Relaxed crystal structures

Ag3F2 (R32), relaxed in r2SCAN:
{"group": "R32", "cell": {"a": 6.052, "c": 8.216}, "sites": [["Ag", "9e", 0.2618, 0, 0.5], ["F", "6c", 0, 0, 0.2172]]}

Ag3F2 (Immm), relaxed in r2SCAN:
{"group": "Immm", "cell": {"a": 2.925, "b": 10.794, "c": 4.532}, "sites": [["Ag", "2c", 0, 0, 0.5], ["Ag", "4h", 0, 0.3751, 0.5], ["F", "4g", 0, 0.3003, 0]]}

AgGa2 (Fm-3m), relaxed in r2SCAN:
{"group": "Fm-3m", "cell": {"a": 6.144}, "sites": [["Ag", "4a", 0, 0, 0], ["Ga", "8c", 0.25, 0.25, 0.25]]}

Ag2Al3 (P-3m1), relaxed in r2SCAN:
{"group": "P-3m1", "cell": {"a": 4.353, "c": 5.375}, "sites": [["Al", "1a", 0, 0, 0], ["Al", "2d", "1/3", "2/3", 0.649], ["Ag", "2d", "1/3", "2/3", 0.173]]}

AgB2 (P6/mmm), relaxed in PBEsol:
{"group": "P6/mmm", "cell": {"a": 3.004, "c": 3.956}, "sites": [["Ag", "1a", 0, 0, 0], ["B", "2d", "1/3", "2/3", 0.5]]}

AgB2 (P-6m2), relaxed in PBEsol:
{"group": "P-6m2", "cell": {"a": 2.967, "c": 4.413}, "sites": [["Ag", "1a", 0, 0, 0], ["B", "1b", 0, 0, 0.5], ["B", "1d", "1/3", "2/3", 0.5]]}

AgHg (P-6m2), relaxed in r2SCAN:
{"group": "P-6m2", "cell": {"a": 3.136, "c": 4.682}, "sites": [["Ag", "1a", 0, 0, 0], ["Hg", "1d", "1/3", "2/3", 0.5]]}
